Relaxed structures from a DFT study of an adatom of Pd on free-standing monolayer InSe

They can include metastable forms and reference structures, such as a clean host or a free molecule. Learned potentials proposed many of the starting structures, and made any amorphous part.

A slab (In72PdSe72, charge -2), relaxed in r2SCAN+rVV10:
145
Lattice="24.0428 0 0 -12.0214 20.8217 0 0 0 21" pbc="T T F"
Se -0.032 2.435 7.393
Se 3.99 2.295 7.533
Se 8.013 2.307 7.493
Se 12.028 2.312 7.504
Se 16.046 2.322 7.533
Se 2.005 5.796 7.54
Se 6.01 5.782 7.49
Se 10.019 5.786 7.492
Se 14.026 5.787 7.508
Se 18.036 5.771 7.54
Se -4.002 9.245 7.532
Se 0.001 9.244 7.53
Se 4.012 9.262 7.504
Se 8.018 9.263 7.503
Se 12.024 9.264 7.506
Se 16.033 9.257 7.52
Se -6.006 12.722 7.534
Se -1.995 12.715 7.533
Se 2.014 12.724 7.523
Se 6.02 12.732 7.518
Se 10.034 12.749 7.533
Se 14.024 12.741 7.545
Se -3.999 16.185 7.532
Se 0.017 16.194 7.528
Se 4.026 16.214 7.546
Se 7.977 16.198 7.476
Se -9.974 19.61 7.477
Se -5.988 19.646 7.523
Se -1.985 19.656 7.504
Se 2.027 19.663 7.514
Se -2.016 5.751 7.617
Se -8.029 16.196 7.571
Se 12.005 16.241 7.635
Se 20.058 2.276 7.69
Se 6.084 19.696 7.668
Se 10.064 19.691 7.684
In 16.04 0.009 8.825
In 0.138 0.16 8.845
In 1.947 3.445 8.78
In 5.998 3.463 8.771
In 10.013 3.468 8.765
In 14.033 3.469 8.786
In 0.001 6.934 8.836
In 4.016 6.947 8.784
In 8.009 6.943 8.766
In 12.019 6.948 8.772
In 16.032 6.939 8.792
In 20.024 6.937 8.837
In -6.003 10.407 8.802
In -1.998 10.398 8.809
In 2.009 10.406 8.794
In 6.013 10.423 8.783
In 10.019 10.434 8.781
In 14.026 10.423 8.792
In -8.01 13.889 8.822
In -4.001 13.874 8.807
In 0.013 13.879 8.799
In 4.023 13.893 8.798
In 8.02 13.932 8.795
In 12.023 13.919 8.843
In -6.015 17.339 8.814
In -1.993 17.348 8.794
In 2.023 17.358 8.81
In -8.035 20.777 8.791
In -3.995 20.815 8.779
In 0.019 20.814 8.778
In -1.943 3.425 8.927
In 18.037 3.467 8.858
In 6.052 17.338 8.864
In -10.038 17.396 8.908
In 9.937 17.349 8.964
In 8.111 20.792 9.035
In 12.002 19.949 11.439
In 10.001 3.47 11.548
In 8.003 6.941 11.55
In 15.986 0.005 11.598
In 1.922 3.371 11.57
In 5.994 3.462 11.552
In 14.006 3.476 11.569
In 17.983 3.5 11.638
In -0.008 6.905 11.619
In 4.008 6.938 11.562
In 12.01 6.949 11.555
In 20.026 6.931 11.615
In 16.017 6.952 11.576
In -5.996 10.397 11.585
In -1.991 10.391 11.596
In 2.011 10.4 11.58
In 6.014 10.424 11.565
In 10.013 10.424 11.564
In 14.028 10.414 11.575
In -7.988 13.857 11.606
In -3.988 13.868 11.592
In 0.021 13.875 11.583
In 4.03 13.893 11.583
In 12.031 13.887 11.626
In 8.038 13.955 11.584
In -5.986 17.335 11.601
In -1.978 17.346 11.578
In 2.036 17.357 11.595
In -8.02 20.778 11.577
In -3.995 20.812 11.56
In -0.005 20.814 11.562
In 22.112 3.314 11.734
In -9.969 17.319 11.705
In 6.104 17.358 11.656
In 10.267 17.626 11.75
In 20.134 0 11.843
Se 4.014 2.3 12.811
Se 8.011 2.313 12.826
Se 11.995 2.315 12.829
Se 2.038 5.759 12.815
Se 6.019 5.777 12.832
Se 10.009 5.784 12.824
Se 14.001 5.795 12.839
Se 8.015 9.246 12.832
Se 4.022 9.253 12.845
Se 12.015 9.252 12.837
Se 6.031 12.724 12.838
Se -5.96 19.658 12.848
Se -1.996 19.662 12.847
Se 15.964 2.326 12.884
Se -2.032 5.783 12.859
Se 17.989 5.83 12.895
Se 0.016 9.248 12.867
Se -4.001 9.26 12.876
Se 16.026 9.258 12.854
Se -5.976 12.696 12.872
Se -1.979 12.713 12.859
Se 2.022 12.717 12.85
Se 10.008 12.708 12.855
Se 14.051 12.693 12.875
Se -7.912 16.124 12.921
Se -3.962 16.18 12.862
Se 0.021 16.187 12.853
Se 4.025 16.192 12.865
Se 8.089 16.19 12.893
Se 1.957 19.665 12.874
Se 5.904 19.684 12.888
Pd 22.651 0.689 13.003
Se 19.93 2.414 12.99
Se 12.104 16.107 12.993
Se -9.849 19.611 12.999
Se 0.09 2.596 13.238
Se 9.482 19.445 13.607

A slab (In72PdSe72, charge -2), relaxed in r2SCAN+rVV10:
145
Lattice="24.0428 0 0 -12.0214 20.8217 0 0 0 21" pbc="T T F"
Se -9.941 19.578 7.396
Se 5.986 19.617 7.416
Se 3.986 2.299 7.515
Se 8.014 2.306 7.467
Se 12.032 2.304 7.473
Se 16.061 2.307 7.498
Se -0.022 2.368 7.455
Se -2.006 5.764 7.546
Se 2.001 5.801 7.5
Se 6.007 5.776 7.47
Se 10.023 5.776 7.465
Se 14.038 5.774 7.475
Se 18.048 5.771 7.513
Se 12.028 9.246 7.481
Se -4.005 9.255 7.506
Se -0.003 9.259 7.505
Se 4.009 9.264 7.479
Se 8.019 9.252 7.477
Se 16.035 9.253 7.492
Se -6.017 12.731 7.508
Se -2.008 12.73 7.507
Se 2.011 12.73 7.5
Se 6.023 12.736 7.485
Se 10.037 12.728 7.506
Se 14.016 12.73 7.515
Se -4.019 16.196 7.508
Se 0.003 16.195 7.494
Se 4.032 16.189 7.51
Se -6.005 19.656 7.528
Se -1.996 19.657 7.478
Se 2.011 19.66 7.483
Se 20.071 2.275 7.585
Se -8.054 16.2 7.602
Se 8.086 16.234 7.644
Se 12 16.231 7.675
Se 10.049 19.683 7.654
In 10.021 3.457 8.739
In 14.049 3.451 8.749
In 8.013 6.929 8.739
In 12.031 6.927 8.744
In 0.174 0.032 8.812
In 18.072 3.444 8.801
In 1.958 3.465 8.771
In 6.002 3.456 8.75
In -3.997 6.935 8.793
In -0.009 6.937 8.788
In 4.009 6.944 8.755
In 16.041 6.93 8.761
In -6.009 10.414 8.774
In -2.005 10.413 8.78
In 2.008 10.414 8.767
In 6.016 10.422 8.751
In 10.024 10.41 8.759
In 14.027 10.41 8.765
In -4.015 13.887 8.785
In 0.005 13.886 8.771
In 4.024 13.887 8.78
In 8.03 13.877 8.797
In 12.021 13.88 8.835
In 16.019 13.868 8.815
In -6.016 17.348 8.821
In -2.005 17.351 8.769
In 2.023 17.351 8.764
In 6.019 17.391 8.821
In -8.065 20.783 8.773
In -3.995 20.819 8.763
In 0.014 20.808 8.753
In 4.06 20.787 8.754
In 22.06 3.422 8.874
In -10.03 17.419 8.921
In 7.942 20.752 8.935
In 10.039 17.449 9.019
In 23.3 0.383 11.42
In 6 3.454 11.531
In 10.018 3.454 11.524
In 14.041 3.451 11.531
In 4.007 6.946 11.537
In 8.01 6.919 11.522
In 12.028 6.918 11.527
In 16.036 6.934 11.543
In 6.003 10.4 11.535
In 10.016 10.383 11.543
In 14.033 10.387 11.549
In 2.029 17.358 11.549
In -3.997 20.818 11.541
In 0.025 20.81 11.536
In 4.103 20.795 11.542
In 1.964 3.478 11.558
In 18.05 3.465 11.585
In -4.014 6.968 11.577
In 0.002 6.966 11.574
In -6.012 10.423 11.558
In -2.003 10.427 11.565
In 2.014 10.429 11.552
In 7.999 13.83 11.569
In 12.025 13.812 11.614
In -4.014 13.896 11.572
In 0.008 13.895 11.555
In 4.031 13.901 11.565
In 16.018 13.87 11.593
In -6.043 17.355 11.603
In -2.005 17.355 11.555
In 6.067 17.423 11.613
In -8.129 20.795 11.563
In 20.434 0.075 11.725
In -2.013 3.523 11.675
In 13.924 17.487 11.728
In 10.068 17.427 11.829
Se 4.002 2.325 12.795
Se 8.019 2.318 12.81
Se 12.022 2.31 12.802
Se 16.018 2.302 12.816
Se 2.022 5.821 12.825
Se 6.013 5.776 12.804
Se 10.018 5.769 12.797
Se 14.025 5.77 12.807
Se 18.02 5.809 12.841
Se 8.005 9.223 12.803
Se 12.023 9.219 12.811
Se 16.035 9.241 12.826
Se -4.012 9.29 12.844
Se 0.012 9.294 12.837
Se 4.009 9.252 12.821
Se -1.997 12.744 12.833
Se 2.012 12.74 12.826
Se 5.987 12.675 12.846
Se -8.027 16.162 12.842
Se -3.999 16.204 12.846
Se 0.009 16.207 12.822
Se 4.019 16.208 12.83
Se -6.001 19.701 12.798
Se -1.984 19.671 12.82
Se 2.031 19.676 12.802
Se 6.072 19.728 12.847
Se -2.01 5.898 12.89
Se -5.999 12.718 12.851
Se 9.997 12.653 12.858
Se 14.046 12.654 12.871
Se 7.971 16.082 12.855
Se 20.001 2.427 12.968
Se 0.028 2.465 12.961
Se 12.054 16.038 12.973
Pd 11.943 19.259 13.006
Se -9.707 19.593 13.235
Se 9.582 19.289 13.604

A slab (In72PdSe72, charge -2, net moment 2 μB), relaxed in r2SCAN+rVV10:
145
Lattice="24.0428 0 0 -12.0214 20.8217 0 0 0 21" pbc="T T F"
Se 8.009 2.31 7.544
Se -0.032 2.37 7.536
Se 6.006 5.78 7.539
Se 10.015 5.786 7.542
Se 8.013 9.262 7.549
Se -9.972 19.617 7.504
Se 3.988 2.302 7.578
Se 12.024 2.313 7.555
Se 16.04 2.322 7.586
Se 1.996 5.784 7.594
Se 14.023 5.787 7.557
Se 18.032 5.772 7.588
Se -4.003 9.241 7.575
Se -0.002 9.238 7.578
Se 4.006 9.26 7.55
Se 12.02 9.262 7.551
Se 16.028 9.255 7.564
Se -6.006 12.718 7.57
Se -1.996 12.714 7.574
Se 2.012 12.725 7.571
Se 6.016 12.737 7.559
Se 10.025 12.742 7.563
Se 14.022 12.737 7.575
Se -8.017 16.189 7.593
Se -3.996 16.186 7.569
Se 0.016 16.195 7.573
Se 4.026 16.212 7.588
Se 8.015 16.218 7.602
Se -5.995 19.652 7.566
Se -1.993 19.66 7.552
Se 2.021 19.667 7.567
Se 10.017 19.696 7.634
Se 20.053 2.293 7.718
Se -2.014 5.745 7.656
Se 12.016 16.229 7.651
Se 6.058 19.695 7.686
In 0.09 0.044 8.812
In 8.024 -0.001 8.828
In 6.002 3.468 8.825
In 10.011 3.471 8.818
In 14.024 3.474 8.84
In 4.014 6.946 8.83
In 8.006 6.942 8.815
In 12.015 6.946 8.822
In 16.025 6.941 8.842
In -6.007 10.403 8.843
In 2.004 10.405 8.841
In 6.008 10.421 8.827
In 10.015 10.424 8.826
In 14.022 10.417 8.834
In -4.001 13.874 8.846
In 0.008 13.879 8.845
In 4.017 13.89 8.846
In 8.019 13.896 8.847
In -6.003 17.342 8.849
In -1.994 17.351 8.839
In -8.025 20.793 8.831
In 0.009 20.819 8.83
In 16.025 0.015 8.875
In 1.973 3.454 8.856
In 18.025 3.475 8.905
In -0.004 6.935 8.888
In 20.022 6.937 8.879
In -2.001 10.399 8.853
In -8.008 13.877 8.853
In 12.018 13.894 8.868
In -10.008 17.376 8.908
In 2.018 17.358 8.857
In 6.021 17.354 8.911
In 10.003 17.395 8.938
In -1.974 3.446 8.991
In 8.07 20.808 9.026
In 12.021 20.122 11.499
In 12.008 -0.001 11.618
In 1.944 3.396 11.644
In 5.999 3.462 11.611
In 10.001 3.471 11.606
In 13.999 3.478 11.628
In 4.01 6.943 11.612
In 8.003 6.938 11.603
In 12.005 6.947 11.609
In 16.007 6.955 11.629
In -6.006 10.403 11.63
In -1.999 10.398 11.643
In 2.004 10.401 11.631
In 6.007 10.418 11.615
In 10.012 10.416 11.614
In 14.018 10.414 11.622
In -7.997 13.854 11.639
In -3.996 13.871 11.634
In 0.01 13.877 11.632
In 4.017 13.888 11.636
In 8.022 13.896 11.631
In -5.987 17.336 11.638
In -1.988 17.347 11.627
In 2.021 17.353 11.646
In -8.023 20.793 11.621
In -4.002 20.819 11.613
In 15.981 0.015 11.654
In 17.977 3.503 11.689
In -0.012 6.915 11.674
In 20.017 6.945 11.661
In 12.021 13.879 11.653
In -9.955 17.309 11.705
In 6.049 17.361 11.699
In 10.147 17.508 11.729
In 20.085 0.01 11.833
In 22.088 3.376 11.792
Se 4.017 2.293 12.881
Se 8.009 2.311 12.888
Se 11.994 2.315 12.892
Se 15.967 2.328 12.941
Se -2.043 5.806 12.931
Se 2.037 5.77 12.876
Se 6.012 5.778 12.886
Se 10.006 5.784 12.882
Se 13.998 5.796 12.898
Se 17.989 5.829 12.943
Se 8.01 9.248 12.882
Se -4.012 9.268 12.924
Se 0.008 9.254 12.92
Se 4.016 9.254 12.898
Se 12.012 9.254 12.891
Se 16.018 9.266 12.904
Se -5.992 12.706 12.914
Se -1.991 12.719 12.908
Se 2.012 12.718 12.903
Se 6.016 12.718 12.901
Se 10.013 12.709 12.91
Se 14.035 12.71 12.914
Se -7.936 16.134 12.947
Se -3.978 16.183 12.909
Se 0.01 16.189 12.907
Se 4.011 16.187 12.928
Se 8.064 16.174 12.9
Se -5.986 19.659 12.891
Se -2.009 19.662 12.898
Se 1.959 19.665 12.923
Se 5.918 19.686 12.943
Pd 22.563 0.769 12.991
Se 19.929 2.394 13.047
Se 12.074 16.152 12.968
Se -9.898 19.601 13.01
Se 0.079 2.608 13.276
Se 9.588 19.414 13.496

A slab (In72PdSe72, charge +2), relaxed in HSE06:
145
Lattice="24.2335 0 0 -12.1167 20.9868 0 0 0 21" pbc="T T F"
Se 0.024 2.347 7.69
Se 4.085 2.326 7.71
Se 8.098 2.327 7.741
Se 20.232 2.335 7.731
Se 6.078 5.841 7.726
Se 2.037 5.873 7.71
Se 4.045 9.346 7.741
Se 4.006 16.304 7.741
Se 1.987 19.803 7.742
Se 6.007 19.791 7.667
Se 10.118 19.853 7.732
Se 12.112 2.325 7.751
Se 16.137 2.318 7.799
Se -2.009 5.844 7.754
Se 10.107 5.833 7.753
Se 14.134 5.837 7.789
Se 18.179 5.855 7.835
Se -4.04 9.339 7.787
Se -0.004 9.34 7.755
Se 8.085 9.334 7.752
Se 12.126 9.332 7.771
Se 16.156 9.34 7.788
Se -6.06 12.825 7.785
Se -2.03 12.826 7.766
Se 2.006 12.824 7.753
Se 6.049 12.825 7.751
Se 10.102 12.819 7.79
Se 14.148 12.819 7.789
Se -8.068 16.316 7.786
Se -4.044 16.314 7.765
Se -0.022 16.311 7.752
Se 8.056 16.314 7.8
Se 12.141 16.315 7.837
Se -10.079 19.823 7.754
Se -6.049 19.811 7.755
Se -2.028 19.81 7.753
In 2.072 3.528 8.887
In 18.196 3.476 8.926
In 10.088 17.519 8.926
In 8.016 20.952 8.891
In 0.04 0.041 8.952
In 4.073 0.012 8.996
In 8.085 0.002 9.009
In -1.965 3.512 8.953
In 6.095 3.517 8.982
In 10.098 3.504 9.01
In 14.092 3.502 9.021
In -4.002 7.027 9.034
In 0.027 7.019 8.996
In 4.073 7.017 8.982
In 8.088 7.001 9.005
In 12.098 7.006 9.029
In 16.123 7.026 9.043
In -6.059 10.506 9.048
In -2.01 10.511 9.03
In 2.025 10.499 9.009
In 6.064 10.491 9.01
In 10.097 10.47 9.029
In 14.13 10.489 9.048
In 12.128 13.947 9.043
In -8.067 13.985 9.048
In -4.036 13.994 9.036
In -0.009 13.988 9.02
In 4.021 13.976 9.011
In 8.059 13.95 9.021
In -10.05 17.507 9.034
In -6.038 17.489 9.03
In -2.027 17.483 9.02
In 1.987 17.47 9.007
In 5.994 17.488 8.988
In 4.006 20.933 8.988
In -0.022 20.979 9.011
In 18.064 3.536 11.747
In 2.159 3.577 11.676
In 10.073 17.373 11.747
In 7.908 20.89 11.662
In 4.068 0.018 11.796
In 8.077 0.004 11.811
In 6.107 3.521 11.784
In 10.093 3.504 11.813
In 14.071 3.503 11.825
In -2.007 3.559 11.754
In -4.012 7.018 11.837
In 0.029 7.011 11.796
In 4.083 7.024 11.785
In 8.087 7.001 11.807
In 12.091 7.006 11.83
In 16.113 7.031 11.849
In -6.059 10.503 11.85
In -2.011 10.503 11.83
In 2.022 10.491 11.811
In 6.061 10.486 11.813
In 10.093 10.465 11.83
In 8.049 13.932 11.825
In 12.127 13.935 11.849
In -8.069 13.986 11.85
In -4.036 13.994 11.836
In -0.011 13.985 11.82
In 4.016 13.968 11.812
In -10.063 17.502 11.837
In -6.045 17.492 11.83
In -2.03 17.483 11.82
In 1.984 17.469 11.809
In 5.984 17.465 11.789
In 3.981 20.936 11.789
In -12.058 20.968 11.753
In -0.032 20.979 11.812
In 14.127 10.487 11.851
Se 20.171 2.211 13.009
Se 16.143 2.308 13.015
Se 4.063 2.359 13.027
Se 2.054 5.836 13.027
Se 18.183 5.808 13.028
Se 8.049 16.323 13.014
Se 12.102 16.342 13.026
Se 9.982 19.862 13.006
Se 8.08 2.334 13.068
Se 12.096 2.318 13.086
Se -1.987 5.808 13.078
Se 6.068 5.835 13.059
Se 10.089 5.827 13.081
Se 14.12 5.825 13.08
Se -4.031 9.325 13.093
Se 0.006 9.314 13.073
Se 4.042 9.328 13.068
Se 8.071 9.321 13.081
Se 12.112 9.324 13.105
Se 16.156 9.336 13.114
Se -6.054 12.828 13.106
Se -2.021 12.822 13.092
Se 2.007 12.812 13.076
Se 6.035 12.813 13.086
Se 10.085 12.813 13.079
Se 14.145 12.821 13.114
Se -8.076 16.332 13.094
Se -4.043 16.324 13.093
Se -0.016 16.314 13.081
Se 4.008 16.302 13.067
Se -6.067 19.833 13.073
Se -2.037 19.816 13.076
Se 1.986 19.806 13.066
Se 5.999 19.787 13.068
Se -10.1 19.862 13.077
Pd 22.522 1.345 13.311
Se 0.318 2.514 13.333

A slab (In72PdSe72, charge +2), relaxed in HSE06:
145
Lattice="24.2335 0 0 -12.1167 20.9868 0 0 0 21" pbc="T T F"
Se 4.063 2.319 7.803
Se 8.077 2.325 7.816
Se 12.111 2.324 7.817
Se 16.126 2.318 7.801
Se 6.051 5.83 7.811
Se 10.094 5.827 7.819
Se 14.138 5.83 7.813
Se 2.016 5.865 7.803
Se 18.174 5.864 7.801
Se -4.038 9.337 7.826
Se -0.006 9.337 7.826
Se 4.03 9.337 7.818
Se 8.071 9.333 7.82
Se 12.117 9.332 7.821
Se 16.159 9.337 7.818
Se -6.057 12.83 7.831
Se -2.022 12.826 7.837
Se 2.013 12.831 7.83
Se 6.047 12.831 7.814
Se 10.093 12.833 7.81
Se 14.141 12.83 7.818
Se -8.072 16.324 7.827
Se -4.044 16.327 7.837
Se -0.001 16.327 7.836
Se 4.027 16.323 7.82
Se 8.047 16.309 7.804
Se 12.139 16.309 7.809
Se -6.056 19.816 7.826
Se -2.023 19.818 7.831
Se 2.012 19.815 7.824
Se -2.022 5.868 7.882
Se -10.07 19.806 7.899
Se 6.025 19.805 7.898
Se -0.001 2.341 8.023
Se 20.188 2.34 8.02
Se 10.093 19.817 8.036
In 4.093 0.015 9.108
In 8.081 -0.001 9.08
In 16.097 0.013 9.107
In 6.078 3.506 9.071
In 10.094 3.494 9.064
In 14.112 3.504 9.07
In 2.122 3.563 9.056
In 18.066 3.562 9.056
In 0.028 7.037 9.105
In 4.051 7.015 9.071
In 8.073 6.997 9.059
In 12.115 6.997 9.059
In 16.139 7.014 9.07
In 20.16 7.037 9.105
In -6.061 10.502 9.079
In -2.022 10.501 9.092
In 2.017 10.503 9.078
In 6.051 10.502 9.064
In 10.094 10.499 9.059
In 14.138 10.499 9.065
In -8.075 13.989 9.08
In -4.04 13.995 9.086
In -0.004 13.995 9.086
In 4.032 13.992 9.079
In 8.067 13.97 9.073
In 12.118 13.969 9.073
In 6.035 17.436 9.107
In 10.091 17.366 9.063
In 14.152 17.438 9.108
In -6.056 17.489 9.093
In -2.022 17.488 9.086
In 2.014 17.487 9.092
In -12.053 20.958 9.148
In -0.008 20.984 9.079
In 8.006 20.958 9.148
In -2.025 3.584 9.151
In 2.165 3.586 11.841
In 18.027 3.584 11.84
In 4.111 0.02 11.909
In 8.087 0 11.882
In 12.103 -0.002 11.881
In 16.078 0.018 11.907
In 6.09 3.509 11.873
In 10.094 3.497 11.868
In 14.1 3.507 11.872
In 4.06 7.023 11.873
In 8.076 6.999 11.862
In 12.112 6.999 11.862
In 16.131 7.022 11.872
In 0.044 7.052 11.906
In 20.145 7.051 11.906
In -6.064 10.506 11.881
In -2.022 10.504 11.893
In 2.021 10.508 11.881
In 6.053 10.5 11.868
In 10.094 10.495 11.863
In 14.136 10.497 11.868
In -8.072 13.983 11.882
In -4.039 13.995 11.887
In -0.004 13.995 11.887
In 4.029 13.985 11.881
In 8.064 13.958 11.874
In 12.121 13.957 11.875
In 10.091 17.317 11.85
In 6.029 17.414 11.906
In 14.157 17.418 11.909
In -6.053 17.487 11.895
In -2.022 17.488 11.887
In 2.011 17.485 11.893
In -2.024 3.685 11.994
In -11.974 20.91 11.995
In 7.923 20.909 11.997
Pd 22.201 1.198 12.846
Se 8.087 2.333 13.13
Se 12.102 2.333 13.128
Se 6.064 5.837 13.123
Se 10.094 5.832 13.106
Se 14.125 5.837 13.12
Se 4.041 9.341 13.128
Se 8.075 9.33 13.105
Se 12.113 9.329 13.105
Se 16.148 9.34 13.129
Se -6.059 12.828 13.137
Se -2.022 12.832 13.14
Se 2.016 12.829 13.136
Se 6.048 12.819 13.134
Se 10.093 12.817 13.127
Se 14.14 12.817 13.131
Se -4.038 16.323 13.142
Se -0.006 16.323 13.141
Se -2.022 19.821 13.136
Se 4.082 2.349 13.159
Se 16.108 2.348 13.157
Se 0.176 2.424 13.166
Se 20.009 2.43 13.176
Se 2.049 5.864 13.157
Se 18.14 5.863 13.157
Se -2.021 5.961 13.199
Se -4.05 9.36 13.161
Se 0.006 9.361 13.161
Se -8.056 16.3 13.164
Se 4.011 16.3 13.168
Se 8.06 16.278 13.163
Se 12.125 16.278 13.16
Se 10.098 19.637 13.151
Se -9.994 19.76 13.182
Se -6.029 19.815 13.164
Se 1.985 19.813 13.163
Se 5.947 19.756 13.183

A slab (In72PdSe72, charge +1, net moment 1 μB), relaxed in HSE06:
145
Lattice="24.2335 0 0 -12.1167 20.9868 0 0 0 21" pbc="T T F"
Se 4.06 2.317 7.799
Se 8.083 2.327 7.798
Se 12.113 2.327 7.799
Se 16.136 2.319 7.803
Se 6.059 5.829 7.795
Se 10.098 5.828 7.788
Se 14.136 5.83 7.797
Se 2.017 5.855 7.799
Se 18.176 5.854 7.803
Se -4.037 9.33 7.822
Se -0.002 9.331 7.821
Se 4.036 9.334 7.797
Se 8.077 9.328 7.788
Se 12.118 9.328 7.788
Se 16.158 9.334 7.799
Se -6.054 12.827 7.81
Se -2.019 12.825 7.817
Se 2.016 12.828 7.81
Se 6.052 12.824 7.797
Se 10.098 12.825 7.796
Se 14.143 12.823 7.799
Se -8.074 16.323 7.822
Se -4.038 16.323 7.817
Se 0.001 16.323 7.816
Se 4.036 16.324 7.821
Se 8.056 16.312 7.8
Se 12.14 16.312 7.799
Se -6.056 19.817 7.822
Se -2.018 19.816 7.81
Se 2.018 19.818 7.822
Se -2.019 5.847 7.863
Se -10.08 19.811 7.855
Se 6.044 19.812 7.865
Se -0.007 2.324 7.972
Se 20.203 2.328 7.987
Se 10.102 19.831 7.976
In 2.094 3.54 9.044
In 8.084 6.999 9.044
In 12.111 7 9.045
In 6.062 10.491 9.049
In 10.098 10.487 9.044
In 10.098 17.403 9.046
In 4.069 0.004 9.091
In 8.087 0.002 9.065
In 12.108 0.002 9.065
In 16.123 0.005 9.094
In 6.08 3.504 9.055
In 10.097 3.503 9.05
In 14.114 3.505 9.058
In 18.099 3.542 9.052
In 0.021 7.021 9.093
In 4.055 7.011 9.054
In 16.138 7.012 9.058
In 20.175 7.021 9.093
In -2.019 10.502 9.078
In 2.026 10.5 9.064
In 14.132 10.491 9.051
In 18.169 10.5 9.065
In -4.038 13.991 9.071
In -0.001 13.992 9.071
In 4.037 13.983 9.064
In 8.073 13.969 9.055
In 12.122 13.97 9.055
In 16.158 13.982 9.065
In -6.05 17.485 9.077
In -2.019 17.488 9.071
In 2.012 17.485 9.078
In 6.047 17.458 9.094
In 14.148 17.461 9.091
In 8.027 20.952 9.149
In -2.013 3.561 9.15
In -12.056 20.954 9.15
In 2.133 3.564 11.824
In 18.054 3.568 11.835
In 8.086 7.001 11.844
In 12.107 7.001 11.846
In 6.064 10.49 11.849
In 10.097 10.484 11.844
In 10.097 17.355 11.826
In 4.089 0.009 11.893
In 8.093 0.003 11.865
In 12.102 0.003 11.865
In 16.104 0.009 11.895
In 6.09 3.507 11.856
In 10.096 3.505 11.85
In 14.1 3.508 11.859
In 0.034 7.034 11.894
In 4.064 7.02 11.856
In 16.129 7.021 11.859
In 20.161 7.036 11.894
In -2.019 10.506 11.877
In 2.029 10.504 11.865
In 14.129 10.491 11.851
In 18.165 10.505 11.865
In -4.037 13.992 11.87
In -0.001 13.992 11.87
In 4.034 13.977 11.865
In 8.069 13.957 11.856
In 12.125 13.958 11.857
In 16.161 13.977 11.865
In 6.042 17.441 11.895
In 14.154 17.441 11.893
In -6.048 17.483 11.877
In -2.019 17.487 11.87
In 2.009 17.483 11.877
In -2.015 3.648 11.985
In -11.974 20.906 11.983
In 7.953 20.912 11.984
Pd 22.245 1.158 12.902
Se 4.078 2.346 13.131
Se 8.091 2.335 13.116
Se 12.101 2.334 13.118
Se 16.112 2.346 13.136
Se 6.071 5.837 13.105
Se 10.096 5.833 13.105
Se 14.122 5.838 13.108
Se 2.054 5.857 13.131
Se 18.142 5.86 13.136
Se 4.048 9.338 13.116
Se 8.08 9.326 13.104
Se 12.113 9.326 13.105
Se 16.146 9.34 13.118
Se -4.049 9.357 13.138
Se 0.01 9.356 13.137
Se -6.057 12.827 13.125
Se -2.019 12.832 13.129
Se 2.018 12.826 13.124
Se 6.053 12.811 13.117
Se 10.097 12.811 13.106
Se 14.14 12.813 13.117
Se -8.058 16.3 13.136
Se -4.033 16.32 13.129
Se -0.006 16.32 13.129
Se 4.019 16.301 13.137
Se 8.071 16.279 13.132
Se 12.125 16.282 13.132
Se -6.029 19.815 13.136
Se -2.02 19.819 13.125
Se 1.989 19.815 13.138
Se 0.175 2.442 13.212
Se 20.031 2.423 13.188
Se -2.021 5.939 13.192
Se 10.086 19.621 13.204
Se -9.998 19.763 13.2
Se 5.964 19.768 13.19
